Relaxed point defects in BiAsTe3 (P21/m)

Each is one defect in a periodic cell, named by the atoms that it adds and removes. Nearby atoms may have rearranged, and its site needn't be the most stable one. Unless it was free, the lattice is the bulk crystal's, which may come from another functional.

Ni in place of one As atom (As9Bi10NiTe30, charge -1, atomic moments summing to 1.7 μB), relaxed in r2SCAN+rVV10:
50
Lattice="-7.1657 8.3543 -0.0793 -2.0278 0 10.9496 7.1657 12.5315 0.0793" pbc="T T T"
Te -1.949 5.17 0.247
Te -1.99 9.392 0.286
Te 5.216 9.452 0.323
Te -1.976 13.625 0.291
Te 5.26 13.585 0.386
Bi -6.391 9.39 1.487
Bi 0.694 5.225 1.607
Bi 0.727 9.401 1.583
Bi 0.727 13.559 1.62
Bi 0.728 17.752 1.657
Te -3.951 5.292 3.772
Te -0.383 7.288 3.77
Te 3.22 9.381 3.85
Te -0.404 11.46 3.803
Te -3.971 13.53 3.828
Te 3.224 13.581 3.846
Te -0.383 15.669 3.773
Te -0.291 3.055 3.909
Te -4.051 9.422 3.942
Te -0.314 19.915 3.925
Ni -6.341 9.408 5.408
As 0.978 9.419 5.413
As 1.006 13.58 5.45
As -2.872 3.158 5.483
As 0.928 5.144 5.478
As -2.965 7.416 5.451
As -2.988 11.391 5.524
As 4.294 11.469 5.525
As -2.967 15.573 5.509
As 0.984 17.819 5.466
Te -1.535 1.06 7.028
Te -5.261 7.43 6.996
Te -5.284 11.365 7.03
Te 1.967 11.488 7.112
Te 1.993 15.644 7.15
Te -1.603 5.179 7.188
Te 1.955 7.293 7.168
Te -1.628 9.398 7.198
Te -1.606 13.615 7.238
Te -1.598 17.771 7.164
Bi -2.734 3.113 9.27
Bi -2.898 7.303 9.289
Bi -2.897 11.517 9.303
Bi -2.777 15.669 9.307
Bi 4.415 11.484 9.381
Te -7.229 7.285 10.565
Te -0.138 7.268 10.637
Te -7.221 11.472 10.596
Te -0.138 11.483 10.611
Te -0.094 15.675 10.718

Ni in place of one As atom (As9Bi10NiTe30, charge +1), relaxed in r2SCAN+rVV10:
50
Lattice="-7.1657 8.3543 -0.0793 -2.0278 0 10.9496 7.1657 12.5315 0.0793" pbc="T T T"
Te -1.926 5.15 0.233
Te -2.001 9.382 0.346
Te 5.25 9.488 0.339
Te -1.974 13.641 0.315
Te 5.287 13.579 0.37
Bi -6.332 9.379 1.406
Bi 0.75 5.222 1.589
Bi 0.682 9.398 1.63
Bi 0.7 13.582 1.625
Bi 0.809 17.755 1.583
Te -3.915 5.269 3.772
Te -0.404 7.258 3.785
Te 3.214 9.396 3.848
Te -0.449 11.442 3.822
Te -3.975 13.547 3.808
Te 3.213 13.586 3.845
Te -0.377 15.721 3.777
Te -0.255 2.923 3.974
Te -4.17 9.427 4.003
Te -0.24 20.02 3.977
Ni -6.333 9.397 5.438
As 0.952 9.441 5.434
As 0.982 17.786 5.433
As -2.885 3.13 5.477
As 0.938 5.16 5.46
As -2.941 7.366 5.461
As -2.975 11.41 5.543
As 4.256 11.488 5.527
As 0.986 13.615 5.459
As -2.978 15.653 5.507
Te -1.466 1.039 7.004
Te -5.293 7.511 6.966
Te -5.344 11.281 7.003
Te 1.974 11.507 7.128
Te -1.638 5.22 7.174
Te 1.951 7.27 7.173
Te -1.606 9.421 7.225
Te -1.648 13.582 7.243
Te 1.993 15.644 7.159
Te -1.597 17.738 7.158
Bi -2.717 3.14 9.295
Bi -2.883 7.325 9.324
Bi -2.799 15.672 9.304
Bi -2.889 11.505 9.354
Bi 4.424 11.47 9.376
Te -7.192 7.27 10.507
Te -7.193 11.494 10.563
Te -0.183 11.464 10.637
Te -0.157 7.288 10.662
Te -0.093 15.648 10.708

Ni in place of one As atom (As9Bi10NiTe30, charge -3), loosely relaxed in r2SCAN+rVV10:
50
Lattice="-7.1657 8.3543 -0.0793 -2.0278 0 10.9496 7.1657 12.5315 0.0793" pbc="T T T"
Te -1.907 9.406 0.099
Te -1.973 13.576 0.247
Te -2.006 5.273 0.259
Te 5.142 9.412 0.39
Te 5.215 13.576 0.514
Bi 0.775 9.399 1.49
Bi 0.649 5.238 1.577
Bi 0.724 13.55 1.588
Bi 0.639 17.757 1.712
Bi -6.354 9.42 1.898
Te -3.614 9.396 3.311
Te -0.455 3.289 3.751
Te -4.026 5.276 3.829
Te -0.315 7.302 3.799
Te -0.352 11.49 3.804
Te -3.994 13.523 3.824
Te -0.412 15.575 3.803
Te -0.46 19.76 3.819
Te 3.199 9.406 3.864
Te 3.182 13.592 3.875
As 0.876 5.17 5.396
As -3.095 7.513 5.42
As 0.989 9.385 5.422
As 0.936 13.55 5.421
As -3.138 11.288 5.471
As -2.951 15.566 5.549
As 0.905 17.854 5.492
As -2.99 3.16 5.623
Ni -4.509 9.396 5.625
As 4.191 11.492 5.634
Te -5.365 7.439 7.036
Te -5.352 11.342 7.07
Te -1.651 1.038 7.175
Te 1.953 7.286 7.18
Te -1.601 9.386 7.19
Te 1.932 11.463 7.185
Te -1.557 13.714 7.241
Te 1.935 15.671 7.221
Te -1.64 17.817 7.215
Te -1.584 5.063 7.258
Bi -2.869 7.227 9.164
Bi -2.881 11.551 9.158
Bi -2.756 15.717 9.348
Bi -2.774 3.035 9.394
Bi 4.358 11.57 9.534
Te -0.142 7.31 10.535
Te -0.143 11.509 10.57
Te -7.315 7.337 10.735
Te -7.278 11.393 10.714
Te -0.089 15.667 10.711

Ni in place of one As atom (As9Bi10NiTe30, charge -2, atomic moments summing to 0.9 μB), loosely relaxed in r2SCAN+rVV10:
50
Lattice="-7.1657 8.3543 -0.0793 -2.0278 0 10.9496 7.1657 12.5315 0.0793" pbc="T T T"
Te -1.958 9.384 0.181
Te -1.975 13.594 0.241
Te -1.956 5.231 0.274
Te 5.191 9.418 0.388
Te 5.343 13.585 0.533
Bi 0.757 9.392 1.534
Bi 0.704 5.206 1.571
Bi 0.723 13.547 1.571
Bi -6.224 9.404 1.696
Bi 0.724 17.766 1.684
Te -3.529 9.425 3.558
Te -0.302 7.231 3.747
Te -3.958 5.287 3.755
Te 3.234 9.391 3.832
Te -0.336 11.52 3.807
Te -3.943 13.529 3.817
Te 3.205 13.588 3.841
Te -0.392 15.629 3.764
Te -0.28 3.029 3.95
Te -0.324 19.971 3.949
As -2.952 7.457 5.33
As 0.928 5.114 5.415
As -3.013 11.343 5.407
As 0.958 13.575 5.365
Ni -6.614 9.407 5.548
As 1.052 9.404 5.46
As -2.932 15.589 5.536
As 1 17.872 5.502
As -2.952 3.162 5.575
As 4.238 11.479 5.571
Te -5.265 7.543 6.873
Te -5.288 11.254 6.922
Te -1.617 1.049 7.071
Te 1.96 11.478 7.133
Te -1.592 5.125 7.182
Te 1.974 7.3 7.181
Te -1.602 9.366 7.162
Te -1.614 13.668 7.218
Te 1.972 15.71 7.194
Te -1.586 17.804 7.188
Bi -2.905 7.271 9.177
Bi -2.917 11.501 9.188
Bi -2.759 15.703 9.324
Bi -2.744 3.073 9.364
Bi 4.388 11.524 9.505
Te -7.226 7.286 10.611
Te -0.16 7.267 10.606
Te -7.189 11.414 10.574
Te -0.155 11.487 10.559
Te -0.083 15.716 10.725

Ni in place of one As atom (As9Bi10NiTe30, atomic moments summing to 0.9 μB), loosely relaxed in r2SCAN+rVV10:
50
Lattice="-7.1657 8.3543 -0.0793 -2.0278 0 10.9496 7.1657 12.5315 0.0793" pbc="T T T"
Te -1.929 5.145 0.222
Te -1.979 9.363 0.318
Te 5.252 9.486 0.318
Te -1.968 13.632 0.292
Te 5.277 13.576 0.353
Bi -6.365 9.4 1.429
Bi 0.727 5.233 1.597
Bi 0.72 9.385 1.58
Bi 0.71 13.58 1.612
Bi 0.789 17.758 1.614
Te -3.924 5.281 3.777
Te -0.394 7.294 3.761
Te 3.229 9.374 3.836
Te -0.423 11.448 3.799
Te -3.964 13.531 3.807
Te 3.225 13.578 3.825
Te -0.367 15.696 3.768
Te -0.298 3.043 3.864
Te -4.194 9.422 4.016
Te -0.229 20.014 3.987
As -2.869 3.147 5.442
As 0.923 5.13 5.433
As 0.973 9.432 5.407
As 1.002 13.6 5.436
As -2.956 7.39 5.487
Ni -6.338 9.406 5.45
As -2.974 11.395 5.539
As 4.288 11.469 5.515
As -2.974 15.594 5.486
As 1.005 17.805 5.469
Te -1.453 1.042 6.974
Te -5.331 11.302 7.003
Te -5.238 7.406 7.054
Te 2 11.5 7.119
Te 2.017 15.635 7.143
Te -1.6 5.2 7.163
Te 1.957 7.262 7.156
Te -1.608 9.411 7.206
Te -1.624 13.575 7.234
Te -1.579 17.758 7.159
Bi -2.703 3.127 9.27
Bi -2.868 7.287 9.297
Bi -2.895 11.497 9.336
Bi -2.796 15.673 9.28
Bi 4.451 11.466 9.361
Te -7.199 7.289 10.543
Te -7.195 11.49 10.574
Te -0.171 11.487 10.6
Te -0.121 7.286 10.654
Te -0.099 15.673 10.703
